Relaxed point defects in ZrNb5C5 (C2/m)

Each is one defect in a periodic cell, named by the atoms that it adds and removes. Nearby atoms may have rearranged, and its site needn't be the most stable one. Unless it was free, the lattice is the bulk crystal's, which may come from another functional.

F in place of one C atom (C29FNb30Zr6), relaxed in PBEsol:
66
Lattice="-2.9746 6.7443 -5.9697 -5.9492 0 -11.9394 -9.9684 0 0.0022" pbc="T T T"
Nb -17.822 4.52 -15.931
C -12.914 4.497 -15.881
Nb -12.843 6.726 -15.923
Nb -14.912 4.481 -14.912
C -16.903 4.468 -13.959
Nb -11.99 4.518 -13.92
Nb -7.012 6.724 -13.912
Nb -13.754 2.251 -12.988
C -8.898 2.25 -12.944
C -13.882 4.482 -12.95
Nb -8.887 4.478 -12.882
Nb -13.874 6.743 -12.9
C -10.929 0 -11.937
F -15.914 2.25 -11.938
Zr -10.93 2.25 -11.937
C -10.929 4.5 -11.937
Zr -15.914 4.576 -11.936
C -15.914 6.735 -11.935
Zr -10.93 6.737 -11.937
Nb -12.973 0.022 -10.992
Nb -12.972 4.479 -10.992
Nb -7.985 6.743 -10.974
C -7.977 0.019 -10.925
Nb -8.106 2.25 -10.887
C -12.961 2.25 -10.93
C -7.977 4.482 -10.925
Nb -9.868 4.519 -9.954
Nb -14.847 6.724 -9.962
C -4.956 0.032 -9.915
C -9.933 2.25 -9.914
C -4.956 4.468 -9.915
Nb -14.761 2.25 -9.814
Nb -6.948 0.02 -8.961
Nb -11.883 2.25 -8.955
Nb -6.947 4.48 -8.961
C -8.945 0.004 -7.992
C -13.919 2.25 -7.986
C -8.944 4.497 -7.992
Nb -9.016 6.727 -7.95
Nb -9.017 2.25 -7.93
Nb -4.037 4.52 -7.942
C -5.914 -0.001 -6.972
C -10.9 2.25 -6.978
C -5.913 4.501 -6.972
Nb -5.934 2.25 -6.901
Nb -10.899 4.501 -6.93
Zr -12.939 2.251 -5.966
C -7.955 2.25 -5.967
C -12.939 4.509 -5.966
Zr -7.955 4.508 -5.967
Zr -12.939 6.669 -5.966
C -9.996 0 -4.963
Nb -9.977 2.25 -5.034
C -5.01 2.25 -4.956
C -9.996 4.501 -4.963
Nb -5.01 4.501 -5.004
Nb -6.893 2.25 -4.004
C -6.965 0.004 -3.942
C -1.992 2.25 -3.95
Nb -8.963 0.02 -2.973
Nb -4.026 2.25 -2.98
Nb -1.15 2.25 -2.12
C -10.954 0.032 -2.019
C -5.977 2.25 -2.021
C -7.933 0.019 -1.01
Nb -2.937 0.022 -0.943
